Computed properties of FrTl2NbS4 (I-42m)

The starting structure is a guess, made by putting other elements into another crystal's structure, with its cell estimated from like compounds, by learned potentials and a fit to DFT's volumes.

We optimised the atoms and lattice with plane-wave r2SCAN in our DFT code, keeping the symmetry. We then ran the hybrid HSE06 (our DFT code) on the result. For comparison we relaxed it with PBEsol (our DFT code).

Computing times, on virtual CPUs of a shared AMD EPYC server
Method | k-points | One run
r2SCAN (our DFT code) | 5×5×5 | 67 s on 1 CPU
PBEsol (our DFT code) | 5×5×5 | 44 s on 1 CPU
r2SCAN+D3(BJ)-ATM (our DFT code) | 5×5×5 | 49 s on 1 CPU
TASK (VASP) | 5×5×5 | not given
r2SCANh (VASP) | 3×3×3 | not given
HSE06 (our DFT code) | 3×3×3 | 91 s on 1 CPU
One run is the wall time to compute the 8-atom cell from scratch, at fixed geometry with those k-points, plus any analysis of its bands, orbitals and charges, which differs between methods.

Spin-orbit coupling is left out of the properties listed below, though the crystal holds Tl. The formation energy's elemental references include the S8 molecule.

The crystal is tetragonal (I-42m). Its primitive cell in JSON:
{"lattice_angstrom": [[0.0, 4.3088, -5.5039], [0.0, 4.3088, 5.5039], [5.5039, -4.3088, 0.0]], "species": ["S", "S", "S", "S", "Nb", "Tl", "Tl", "Fr"], "fractional": [[0.5276, 0.5276, 0.347], [0.4724, 0.8195, 0.0], [0.1805, 0.1805, 0.653], [0.8195, 0.4724, 0.0], [0.5, 0.5, 0.0], [0.5, 0.0, 0.5], [0.0, 0.5, 0.5], [0.0, 0.0, 0.0]]}

Property | r2SCAN | HSE06 | PBEsol
Band gap (eV) | 2.84 | 3.36 | 2.37
Formation energy (eV/atom) | −1.017 | n/a | −0.813
Volume per atom (Å³) | 32.63 | n/a | 30.84
Mean static permittivity | 16.0 | n/a | 15.0
Harmonic-mean hole mass (m_e) | 0.72 | n/a | 0.64

In r2SCAN the gap is nearly direct; the valence edge is mainly S p.

At 0 K, r2SCAN finds no imaginary vibration at the zone centre, though PBEsol finds almost no stiffness against one strain.